Relaxed structures from a DFT study of these cases:
- bis(ethylbenzene)molybdenum adsorbed on a full inhibitor layer of butylphosphonic acid (bound by BuPO3H2 + OH* → PC4H10O3* + H2O; 3.4 per nm²) on amorphous SiO2 with 4.1 OH per nm²
- the reaction O-H* + Mo(PhEt)2 → O-Mo(PhEt)(PhEt·H)* (Mo(PhEt)2 = bis(ethylbenzene)molybdenum) at a full inhibitor layer of butylphosphonic acid (bound by BuPO3H2 + OH* → PC4H10O3* + H2O; 3.4 per nm²) on amorphous SiO2 with 4.1 OH per nm²
- the reaction [C4H10O3P]* + Mo(PhEt)2 → [C4H10O3P]Mo(PhEt)* + PhEt (Mo(PhEt)2 = bis(ethylbenzene)molybdenum) at a full inhibitor layer of butylphosphonic acid (bound by BuPO3H2 + OH* → PC4H10O3* + H2O; 3.4 per nm²) on amorphous SiO2 with 4.1 OH per nm²
- bis(ethylbenzene)molybdenum adsorbed on a full inhibitor layer of butylphosphonic acid (bound by BuPO3H2 + OH* → PC4H10O3* + H2O; 3.4 per nm²), less one molecule per cell, on amorphous SiO2 with 4.1 OH per nm²
- the reaction O-H* + Mo(PhEt)2 → O-Mo(PhEt)(PhEt·H)* (Mo(PhEt)2 = bis(ethylbenzene)molybdenum) at a full inhibitor layer of butylphosphonic acid (bound by BuPO3H2 + OH* → PC4H10O3* + H2O; 3.4 per nm²), less one molecule per cell, on amorphous SiO2 with 4.1 OH per nm²
- the reaction [C4H10O3P]* + Mo(PhEt)2 → [C4H10O3P]Mo(PhEt)* + PhEt (Mo(PhEt)2 = bis(ethylbenzene)molybdenum) at a full inhibitor layer of butylphosphonic acid (bound by BuPO3H2 + OH* → PC4H10O3* + H2O; 3.4 per nm²), less one molecule per cell, on amorphous SiO2 with 4.1 OH per nm²

They can include metastable forms and reference structures, such as a clean host or a free molecule. Learned potentials proposed many of the starting structures, and made any amorphous part.

A slab (C32H68MoO68P4Si29), relaxed in r2SCAN+rVV10 with the first 34 atoms held:
202
Lattice="12.0481 0 0 -0.1842 12.0409 0 0 0 32.5" pbc="T T F"
H 6.495 8.504 6
H 1.397 2.37 6.221
H 5.891 4.253 6.189
H 11.44 11.547 6.236
O 0.269 11.591 6.618
O 0.771 2.226 6.933
O 8.161 3.645 7.092
H 10.633 4.226 7.212
Si 6.606 3.958 7.436
Si 6.571 8.685 7.449
Si 0.771 0.764 7.654
O 7.192 10.182 7.744
H 2.94 4.14 7.884
Si 9.444 3.98 8.027
O 5.941 2.668 8.148
O 7.549 7.546 8.092
O 5.076 8.57 8.086
O 2.237 0.405 8.21
O 6.488 5.182 8.481
O 9.145 0.083 8.704
O 11.695 0.874 8.784
O 9.067 5.368 8.81
O 3.884 10.753 8.875
O 9.703 2.679 8.951
Si 7.654 6.183 8.968
Si 7.948 10.878 9.001
Si 3.326 0.06 9.347
Si 10.2 1.178 9.301
Si 4.285 9.267 9.312
O 8.806 9.659 9.647
O 2.968 8.441 9.835
O 6.863 11.426 10.101
O 5.329 9.28 10.562
O 2.308 11.819 10.685
Si 3.008 4.3 9.339
O 2.991 5.894 9.499
O 4.472 1.165 9.66
Si 5.368 2.516 9.673
O 4.382 3.748 9.986
O 1.797 3.61 10.171
O 7.293 6.471 10.508
Si 2.854 7.034 10.603
O 6.527 2.62 10.823
O 10.333 1.086 10.903
Si 9.202 9.466 11.206
O 1.424 6.833 11.351
O 10.695 9.992 11.431
O 11.722 3.259 11.566
O 4.142 7.042 11.604
Si 1.289 3.319 11.685
O 9.012 7.957 11.734
Si 7.096 11.475 11.706
O 9.041 3.153 11.809
Si 10.452 2.337 11.938
Si 7.653 7.09 11.943
Si 4.971 8.419 11.929
Si 7.598 2.426 12.035
Si 2.011 0.306 12.132
O 7.937 0.846 12.073
O 8.186 10.353 12.1
O 1.974 1.937 12.219
O 0.313 11.848 12.309
O 6.425 8.003 12.506
O 1.65 4.586 12.67
Si 11.457 10.594 12.718
O 5.849 11.261 12.708
Si 1.144 6.127 12.788
O 3.94 9.265 12.842
O 7.935 5.921 13.009
O 0.357 9.365 13.182
O 11.658 6.188 13.348
O 2.731 11.63 13.272
O 10.758 1.772 13.414
O 7.123 2.752 13.549
O 1.914 7.146 13.832
O 10.379 11.17 13.804
Si 3.36 10.294 13.955
H 7.83 10.054 14.161
Si 1.132 8.524 14.326
Si 10.315 0.617 14.446
Si 5.962 11.241 14.369
Si 8.347 5.893 14.568
H 3.915 6.916 14.579
Si 11.153 6.67 14.83
O 9.566 6.964 14.831
O 7.179 10.291 14.83
O 6.24 0.714 14.881
O 8.804 0.976 14.85
Si 7.411 1.814 14.86
O 8.869 4.428 14.94
O 4.788 7.202 14.894
O 2.266 9.514 14.887
O 4.558 10.693 14.934
O 5.153 4.718 15.347
O -0.055 7.994 15.3
O 7.079 6.435 15.465
P 5.558 6.093 15.729
O 11.277 0.605 15.756
H 9.174 4.324 15.875
O 11.544 5.513 15.906
O 7.319 2.645 16.256
H 5.057 3.657 16.477
H 3.5 0.377 16.915
O 0.546 2.385 16.952
P 11.547 1.333 17.135
H 8.574 10.871 17.133
H 6.597 9.383 17.178
H 3.26 9.905 17.199
O 5.061 3.005 17.252
O 9.854 4.422 17.402
P 11.123 5.237 17.418
H 10.036 2.89 17.533
H 3.329 5.581 17.452
C 5.323 6.457 17.459
O 10.171 1.889 17.619
P 6.452 2.357 17.561
H 0.465 3.574 17.619
H 3.357 7.34 17.572
H 10.177 7.377 17.567
H 5.784 7.425 17.669
H 0.634 11.57 17.757
O 6.381 0.925 17.906
C 3.856 6.424 17.912
C 3.307 11.975 17.906
H 5.901 5.703 18.005
O 0.273 4.534 18.069
H 11.845 7.369 18.127
C 6.873 9.906 18.088
C 3.34 10.558 18.059
C 8.028 10.745 18.063
C 10.895 6.828 18.19
C 12.032 0.038 18.251
H 11.026 11.362 18.349
H 7.469 4.307 18.488
H 3.673 1.843 18.897
C 7.238 3.303 18.856
C 3.592 0.772 19.047
Mo 5.135 11.353 19.034
H 8.196 2.819 19.067
H 9.297 0.173 19.168
C 8.331 11.471 19.176
C 6.319 9.479 19.334
H 1.108 1.438 19.444
C 3.749 6.306 19.432
C 3.37 10.027 19.382
H 5.784 8.545 19.455
H 9.365 8.669 19.497
H 3.418 8.952 19.518
C 0.452 0.579 19.613
H 1.689 5.651 19.552
C 10.383 6.776 19.631
H 4.157 5.335 19.731
H 9.471 6.169 19.672
H 1.891 7.402 19.67
H 5.357 3.691 19.841
H 4.392 7.059 19.901
C 2.325 6.438 19.954
H 10.686 1.643 20.127
C 6.361 3.347 20.108
H 11.005 8.78 20.104
H 0.906 11.858 20.066
C 10.089 8.178 20.157
C 3.778 0.239 20.345
H 11.123 6.278 20.268
C 7.492 11.365 20.333
H 6.234 2.331 20.498
C 6.632 10.261 20.474
C 3.555 10.854 20.524
C 11.4 0.957 20.594
H 7.075 5.264 20.762
H 10.834 0.06 20.859
H 2.301 6.377 21.044
H 8.192 1.237 21.11
H 3.834 0.898 21.207
C 6.936 4.26 21.183
H 6.237 9.976 21.441
C 7.979 0.235 21.501
H 7.935 3.906 21.464
H 0.437 2.536 21.606
H 8.629 7.598 21.648
C 9.555 8.174 21.581
H 1.609 9.321 21.748
C 11.97 1.603 21.85
H 9.335 9.189 21.916
H 4.112 9.277 21.851
C 3.574 10.232 21.89
H 8.738 11.949 21.961
H 5.951 0.602 22.158
H 5.055 4.728 22.151
H 0.646 0.947 22.337
H 10.276 7.735 22.276
C 6.042 4.337 22.413
C 2.161 9.981 22.422
H 1.602 10.916 22.499
C 6.916 0.322 22.585
H 11.185 1.832 22.573
H 4.123 10.875 22.584
H 5.9 3.349 22.854
H 6.601 11.41 23.101
H 6.467 4.99 23.177
H 7.195 1.063 23.337
H 2.182 9.517 23.411

A slab (C32H68MoO68P4Si29), relaxed in r2SCAN+rVV10 with the first 34 atoms held:
202
Lattice="12.0481 0 0 -0.1842 12.0409 0 0 0 32.5" pbc="T T F"
H 6.495 8.504 6
H 1.397 2.37 6.221
H 5.891 4.253 6.189
H 11.44 11.547 6.236
O 0.269 11.591 6.618
O 0.771 2.226 6.933
O 8.161 3.645 7.092
H 10.633 4.226 7.212
Si 6.606 3.958 7.436
Si 6.571 8.685 7.449
Si 0.771 0.764 7.654
O 7.192 10.182 7.744
H 2.94 4.14 7.884
Si 9.444 3.98 8.027
O 5.941 2.668 8.148
O 7.549 7.546 8.092
O 5.076 8.57 8.086
O 2.237 0.405 8.21
O 6.488 5.182 8.481
O 9.145 0.083 8.704
O 11.695 0.874 8.784
O 9.067 5.368 8.81
O 3.884 10.753 8.875
O 9.703 2.679 8.951
Si 7.654 6.183 8.968
Si 7.948 10.878 9.001
Si 3.326 0.06 9.347
Si 10.2 1.178 9.301
Si 4.285 9.267 9.312
O 8.806 9.659 9.647
O 2.968 8.441 9.835
O 6.863 11.426 10.101
O 5.329 9.28 10.562
O 2.308 11.819 10.685
Si 3.004 4.315 9.331
O 3.026 5.907 9.485
O 4.472 1.165 9.665
Si 5.355 2.522 9.662
O 4.364 3.744 9.992
O 1.782 3.647 10.159
O 7.293 6.478 10.506
Si 2.863 7.038 10.596
O 6.515 2.683 10.802
O 10.321 1.074 10.901
Si 9.239 9.466 11.187
O 1.42 6.821 11.308
O 10.753 9.955 11.354
O 11.715 3.268 11.532
O 4.137 7.067 11.604
O 9.053 3.152 11.75
Si 1.277 3.341 11.669
O 9.035 7.961 11.723
Si 7.114 11.437 11.749
Si 10.459 2.339 11.913
Si 7.694 7.076 11.941
Si 4.997 8.42 11.943
O 7.866 0.868 12.046
Si 7.608 2.445 11.974
Si 1.982 0.334 12.104
O 8.285 10.395 12.076
O 1.974 1.964 12.194
O 0.277 11.896 12.232
O 6.443 7.955 12.526
Si 11.484 10.595 12.634
O 1.621 4.599 12.669
Si 1.116 6.145 12.751
O 8.093 5.861 12.921
O 4.005 9.27 12.904
O 6.019 11.13 12.906
H 5.427 4.495 13.139
O 0.43 9.409 13.1
O 2.666 11.627 13.237
O 11.61 6.23 13.264
O 10.779 1.766 13.382
O 7.151 2.845 13.49
O 5.338 5.365 13.551
O 10.411 11.134 13.737
O 1.861 7.157 13.803
Si 3.34 10.333 13.943
Si 1.118 8.545 14.274
Si 10.315 0.573 14.357
Si 8.521 5.58 14.444
O 9.302 4.183 14.605
Si 5.961 11.289 14.593
O 8.782 0.9 14.696
O 6.187 0.863 14.825
Si 7.451 1.836 14.761
Si 11.171 6.667 14.78
O 9.564 6.757 14.932
O 2.253 9.518 14.876
H 4.09 7.079 15.003
O 4.431 10.875 14.954
P 5.601 5.282 15.11
O 11.917 8.058 15.208
O 7.137 5.654 15.336
H 9.642 4.008 15.514
O 6.932 10.482 15.531
O 5.217 3.949 15.619
O 11.245 0.568 15.689
O 11.795 5.544 15.784
C 4.655 6.627 15.823
H 9.34 9.51 15.855
O 7.579 2.667 16.169
H 5.326 7.392 16.226
O 0.992 2.202 16.388
H 3.169 5.215 16.52
H 7.693 7.766 16.552
H 5.245 2.982 16.807
H 3.741 9.713 16.835
H 0.977 11.147 16.842
P 0.034 1.164 16.876
C 3.714 6.081 16.905
C 9.289 9.331 16.928
H 0.976 3.401 17.125
O 10.335 4.023 17.129
H 2.957 6.842 17.122
P 11.516 4.955 17.22
H 10.197 8.793 17.239
C 8.032 8.503 17.266
H 9.67 11.536 17.321
H 4.839 11.888 17.433
P 7.037 2.069 17.538
O 5.494 2.331 17.54
H 10.682 2.605 17.65
C 0.647 11.808 17.65
O 7.401 0.642 17.691
O 0.785 4.294 17.666
Mo 7.106 10.344 17.664
C 9.194 10.647 17.701
C 4.22 9.835 17.797
H 2.784 0.639 17.877
O 11.041 1.695 17.916
H 5.273 5.013 17.933
H 10.275 6.78 18.011
C 5.037 10.995 18.015
C 4.456 5.698 18.183
H -0.036 7.06 18.179
H -0.114 11.266 18.222
C 11.219 6.319 18.326
H 7.676 4.157 18.413
C 2.031 0.168 18.517
H 4.925 6.595 18.6
H 3.255 8.129 18.593
C 7.665 8.433 18.643
C 7.743 3.131 18.791
H 3.152 4.097 18.836
C 3.934 8.948 18.799
H 8.806 2.897 18.876
H 2.303 11.29 18.897
H 6.965 7.691 19.017
C 8.879 10.556 19.095
C 3.555 5.038 19.215
H 1.33 2.047 19.328
C 5.657 11.06 19.328
H 9.078 0.585 19.527
H 2.703 5.678 19.463
C 8.139 9.434 19.53
H 6.086 12.003 19.643
C 1.726 1.092 19.689
C 11.132 5.891 19.793
H 3.772 1.764 19.899
H 10.388 5.092 19.896
H 5.975 3.226 20.021
C 9.224 11.703 20.011
C 7.041 3.009 20.142
H 4.095 4.826 20.141
H 0.044 5.467 20.107
C 4.409 9.113 20.133
H 10.317 11.784 20.054
H 0.938 0.652 20.313
H 9.788 7.46 20.369
C 5.232 10.177 20.365
C 2.979 1.339 20.52
H 7.107 1.978 20.508
H 1.927 7.881 20.506
H 7.757 9.426 20.544
H 11.478 7.871 20.555
C 10.753 7.06 20.694
H 7.628 4.974 20.786
H 3.36 0.403 20.937
H 4.287 7.155 20.986
C 7.643 3.949 21.179
C 3.962 8.176 21.218
H 2.787 2.028 21.346
H 8.699 3.693 21.324
C 2.446 8.171 21.422
H 5.577 10.369 21.379
H 7.585 11.598 21.439
C 8.676 11.629 21.428
H 2.089 9.165 21.702
H 9.173 0.465 21.998
H 9.041 10.745 21.958
C 10.69 6.666 22.161
H 2.156 7.467 22.205
H 4.457 8.452 22.153
H 9.937 5.892 22.326
H 5.858 4.168 22.387
C 6.908 3.892 22.51
H 11.648 6.271 22.505
H 10.435 7.518 22.792
H 6.936 2.882 22.927
H 7.348 4.569 23.243

A slab (C24H58MoO68P4Si29), relaxed in r2SCAN+rVV10 with the first 34 atoms held:
184
Lattice="12.0481 0 0 -0.1842 12.0409 0 0 0 32.5" pbc="T T F"
H 6.495 8.504 6
H 1.397 2.37 6.221
H 5.891 4.253 6.189
H 11.44 11.547 6.236
O 0.269 11.591 6.618
O 0.771 2.226 6.933
O 8.161 3.645 7.092
H 10.633 4.226 7.212
Si 6.606 3.958 7.436
Si 6.571 8.685 7.449
Si 0.771 0.764 7.654
O 7.192 10.182 7.744
H 2.94 4.14 7.884
Si 9.444 3.98 8.027
O 5.941 2.668 8.148
O 7.549 7.546 8.092
O 5.076 8.57 8.086
O 2.237 0.405 8.21
O 6.488 5.182 8.481
O 9.145 0.083 8.704
O 11.695 0.874 8.784
O 9.067 5.368 8.81
O 3.884 10.753 8.875
O 9.703 2.679 8.951
Si 7.654 6.183 8.968
Si 7.948 10.878 9.001
Si 3.326 0.06 9.347
Si 10.2 1.178 9.301
Si 4.285 9.267 9.312
O 8.806 9.659 9.647
O 2.968 8.441 9.835
O 6.863 11.426 10.101
O 5.329 9.28 10.562
O 2.308 11.819 10.685
Si 3.003 4.297 9.336
O 2.977 5.891 9.494
O 4.469 1.167 9.661
Si 5.361 2.52 9.666
O 4.378 3.752 9.983
O 1.799 3.592 10.163
O 7.306 6.469 10.512
Si 2.85 7.032 10.598
O 6.532 2.637 10.795
O 10.335 1.093 10.904
Si 9.202 9.477 11.212
O 1.416 6.831 11.341
O 11.72 3.267 11.55
O 10.683 10.016 11.476
O 4.145 7.032 11.591
Si 1.287 3.306 11.676
O 9.022 7.966 11.738
Si 7.096 11.484 11.706
O 9.037 3.161 11.818
Si 10.452 2.348 11.933
Si 7.663 7.097 11.945
Si 4.975 8.409 11.923
O 7.939 0.86 12.039
Si 7.589 2.434 12.009
Si 2.019 0.291 12.141
O 8.185 10.363 12.108
O 1.965 1.925 12.222
O 0.327 11.823 12.334
O 6.437 8.017 12.492
O 1.65 4.577 12.658
O 5.862 11.287 12.727
Si 1.13 6.114 12.771
O 3.943 9.25 12.835
Si 11.452 10.594 12.771
O 7.941 5.937 13.019
O 11.645 6.175 13.334
O 0.303 9.338 13.254
O 2.743 11.609 13.275
O 10.783 1.791 13.408
O 7.045 2.748 13.505
O 1.906 7.117 13.822
O 10.415 11.208 13.884
Si 3.363 10.268 13.961
H 7.871 10.12 14.218
H 3.961 6.675 14.388
Si 1.125 8.481 14.355
Si 5.961 11.248 14.387
Si 10.297 0.674 14.457
Si 8.373 5.793 14.562
O 4.884 6.889 14.601
O 8.748 0.982 14.741
Si 7.369 1.83 14.815
O 8.944 4.315 14.791
O 6.203 0.723 14.933
Si 11.177 6.585 14.853
O 9.583 6.848 14.921
O 2.277 9.466 14.881
O 7.196 10.33 14.872
O 4.576 10.647 14.928
O -0.033 7.903 15.346
O 5.117 4.534 15.543
O 7.085 6.208 15.51
H 9.289 4.149 15.707
P 5.536 5.947 15.699
O 11.15 0.839 15.838
O 11.637 5.371 15.841
O 7.338 2.705 16.194
H 2.089 11.559 16.343
H 4.949 3.409 16.581
H 3.022 6.88 16.735
O 9.946 4.096 17.199
O 5.096 2.685 17.281
P 11.253 4.837 17.286
C 5.096 6.64 17.287
H 5.355 7.704 17.291
H 3.539 9.759 17.325
P 10.805 0.878 17.399
H 9.555 2.551 17.447
H 11.2 10.646 17.414
H 9.45 10.918 17.417
C 2.428 11.631 17.372
O 9.406 1.563 17.513
H 3.374 5.352 17.532
H 1.898 1.616 17.607
P 6.626 2.396 17.571
C 3.595 6.425 17.553
O 0.396 3.99 17.75
H 0.158 2.966 17.929
C 3.26 10.614 17.934
C 10.395 11.223 17.88
Mo 4.499 0.488 18.048
H 10.27 6.864 17.974
C 2.38 0.788 18.1
O 6.695 0.994 18.059
H 5.701 6.147 18.054
O 11.81 1.659 18.158
H 7.301 4.574 18.236
H -0.031 6.889 18.199
C 11.121 6.274 18.336
C 7.252 3.597 18.729
H 2.03 6.885 18.924
C 3.115 7.021 18.875
H 3.284 8.101 18.878
H 8.281 3.317 18.964
C 3.787 10.761 19.25
C 2.893 0.959 19.419
H 2.574 3.063 19.436
C 10.389 11.009 19.402
H 0.23 9.994 19.518
H 9.806 10.108 19.619
H 4.447 10.007 19.668
H 0.36 11.721 19.666
H 5.391 3.95 19.771
C 10.934 5.892 19.806
H 10.073 5.221 19.903
H 9.859 11.832 19.893
C 6.411 3.633 20.006
C 11.795 10.87 19.971
C 3.511 11.954 19.982
H 3.544 5.309 20.137
H 11.808 5.325 20.142
C 3.74 6.385 20.107
H 4.822 6.534 20.139
C 2.684 2.248 20.164
H 6.325 2.618 20.41
H 9.849 7.662 20.359
H 0.551 2.039 20.523
H 7.104 5.571 20.642
H 11.583 7.79 20.576
C 10.733 7.11 20.698
H 3.58 2.471 20.757
H 4.16 0.072 20.952
H 3.332 6.826 21.018
C 1.464 2.228 21.09
C 7.018 4.557 21.054
H 8.041 4.229 21.269
C 11.801 10.746 21.485
H 1.352 3.179 21.62
H 1.564 1.438 21.838
H 11.204 9.894 21.823
H 0.77 10.618 21.859
H 11.386 11.643 21.951
H 5.184 4.922 22.151
C 10.576 6.73 22.163
C 6.205 4.586 22.341
H 9.719 6.067 22.305
H 11.463 6.208 22.528
H 6.148 3.589 22.784
H 10.425 7.61 22.789
H 6.647 5.257 23.078

A slab (C32H68MoO68P4Si29), relaxed in r2SCAN+rVV10 with the first 34 atoms held:
202
Lattice="12.0481 0 0 -0.1842 12.0409 0 0 0 32.5" pbc="T T F"
H 6.495 8.504 6
H 1.397 2.37 6.221
H 5.891 4.253 6.189
H 11.44 11.547 6.236
O 0.269 11.591 6.618
O 0.771 2.226 6.933
O 8.161 3.645 7.092
H 10.633 4.226 7.212
Si 6.606 3.958 7.436
Si 6.571 8.685 7.449
Si 0.771 0.764 7.654
O 7.192 10.182 7.744
H 2.94 4.14 7.884
Si 9.444 3.98 8.027
O 5.941 2.668 8.148
O 7.549 7.546 8.092
O 5.076 8.57 8.086
O 2.237 0.405 8.21
O 6.488 5.182 8.481
O 9.145 0.083 8.704
O 11.695 0.874 8.784
O 9.067 5.368 8.81
O 3.884 10.753 8.875
O 9.703 2.679 8.951
Si 7.654 6.183 8.968
Si 7.948 10.878 9.001
Si 3.326 0.06 9.347
Si 10.2 1.178 9.301
Si 4.285 9.267 9.312
O 8.806 9.659 9.647
O 2.968 8.441 9.835
O 6.863 11.426 10.101
O 5.329 9.28 10.562
O 2.308 11.819 10.685
Si 3.004 4.3 9.329
O 2.998 5.895 9.465
O 4.469 1.166 9.66
Si 5.353 2.521 9.659
O 4.374 3.752 9.985
O 1.797 3.593 10.147
O 7.32 6.455 10.521
Si 2.852 7.024 10.579
O 6.522 2.644 10.789
O 10.334 1.103 10.903
Si 9.187 9.483 11.219
O 1.412 6.803 11.295
O 11.724 3.288 11.534
O 10.669 10.025 11.483
O 4.138 7.03 11.577
Si 1.293 3.316 11.665
O 9.013 7.973 11.742
Si 7.087 11.49 11.711
O 9.029 3.175 11.78
Si 10.451 2.375 11.912
Si 4.984 8.388 11.918
O 7.927 0.873 12.047
Si 7.593 2.444 11.984
Si 7.687 7.063 11.965
Si 2.005 0.293 12.133
O 8.167 10.369 12.106
O 1.959 1.926 12.21
O 0.314 11.828 12.339
O 6.42 7.938 12.518
O 1.691 4.575 12.637
Si 1.168 6.115 12.749
O 5.849 11.32 12.736
Si 11.43 10.605 12.779
O 3.998 9.246 12.871
O 8.053 5.91 13.018
O 11.693 6.144 13.327
O 0.273 9.361 13.292
O 2.736 11.605 13.259
O 10.769 1.815 13.383
O 7.03 2.794 13.482
H 5.767 4.271 13.807
O 1.925 7.166 13.75
O 10.387 11.23 13.882
O 5.354 5.124 14.033
Si 3.365 10.275 13.954
Si 1.135 8.477 14.343
Si 10.293 0.71 14.438
Si 5.936 11.304 14.397
Si 8.551 5.623 14.531
O 9.202 4.158 14.599
H 7.991 10.406 14.607
O 8.734 0.979 14.73
Si 7.385 1.872 14.813
O 6.201 0.786 14.913
Si 11.294 6.494 14.882
O 2.276 9.484 14.878
O 7.09 10.313 14.926
O 4.541 10.72 14.947
O 9.697 6.705 14.979
H 4.051 7.247 15.006
H 5.675 7.945 15.039
O 0.027 7.856 15.358
H 9.548 3.947 15.522
P 5.688 5.633 15.497
O 7.272 5.835 15.535
C 4.991 7.274 15.564
O 11.154 0.933 15.788
O 11.874 5.293 15.811
H 0.177 10.751 16.017
O 7.377 2.815 16.124
H 2.459 11.724 16.504
O 5.221 4.752 16.585
O 10.116 3.91 16.991
C 4.757 7.739 17.01
H 4.755 8.832 17.017
P 11.471 4.508 17.14
H 2.613 7.679 17.077
C -0.09 10.819 17.075
P 11.173 0.289 17.253
H 5.133 3.234 17.291
O 0.577 3.496 17.332
H 11.286 9.985 17.285
H 3.38 6.139 17.439
H 10.454 7.252 17.425
O 9.552 11.825 17.55
P 7.038 2.439 17.649
C 3.453 7.216 17.61
H 5.598 7.432 17.642
C 2.257 11.754 17.581
H 8.953 0.414 17.742
O 5.471 2.386 17.686
H 0.249 2.579 17.672
H 2.074 0.719 17.797
H 1.595 9.722 17.781
C 1.181 10.728 17.924
O 7.641 1.138 18.03
H 7.402 4.739 18.017
H 4.479 0.213 18.143
H 3.963 10.522 18.089
O 11.741 1.294 18.187
C 11.605 5.724 18.448
H 0.564 6.151 18.365
C 10.538 6.822 18.427
C 3.542 11.496 18.352
C 7.562 3.841 18.62
H 9.563 6.377 18.653
H 8.637 3.736 18.771
H 0.928 10.805 18.985
C 3.351 7.508 19.101
H 11.801 8.406 19.154
H 3.439 8.577 19.309
H 10.081 8.736 19.275
H 11.575 5.168 19.39
C 10.835 7.954 19.411
H 3.352 11.492 19.429
H 2.4 7.168 19.517
H 4.149 6.998 19.647
H 10.773 2.948 19.741
H 5.751 4.088 19.774
C 6.82 3.938 19.954
H 1.173 0.794 20.189
H 9.035 1.245 20.238
H 7.255 6.021 20.261
H 6.919 2.997 20.506
H 11.38 11.033 20.694
C 10.389 2.864 20.75
C 7.365 5.077 20.809
C 10.849 7.514 20.869
C 9.414 1.877 21.034
H 2.278 2.856 20.971
H 8.439 4.922 20.961
H 11.661 6.813 21.075
H 9.91 7.021 21.134
C 0.909 0.579 21.218
H 4.047 1.104 21.217
H 10.984 8.368 21.535
C 11.824 11.603 21.504
H 11.673 4.411 21.587
H 4.644 2.659 21.8
C 10.901 3.677 21.796
C 3.912 1.87 21.983
C 2.487 2.426 21.956
H 5.592 5.322 22.038
C 6.668 5.172 22.158
C 1.46 1.371 22.259
Mo 11.229 1.511 22.352
C 8.96 1.702 22.365
H 8.229 0.934 22.592
H 2.391 3.236 22.685
H 6.818 4.254 22.732
H 7.057 6.002 22.751
C 11.431 11.354 22.843
H 4.135 1.419 22.953
C 10.447 3.519 23.133
H 10.697 10.588 23.063
C 9.473 2.523 23.404
H 10 6.227 23.457
C 1.049 1.118 23.597
C 0.113 0.094 23.89
H 11.963 4.74 23.993
C 10.941 4.426 24.223
H 1.448 1.731 24.398
H 9.131 2.379 24.424
C 10.044 5.655 24.386
H 9.025 5.358 24.641
H 11.666 11.962 24.914
H 10.983 3.87 25.164
H 10.415 6.314 25.173
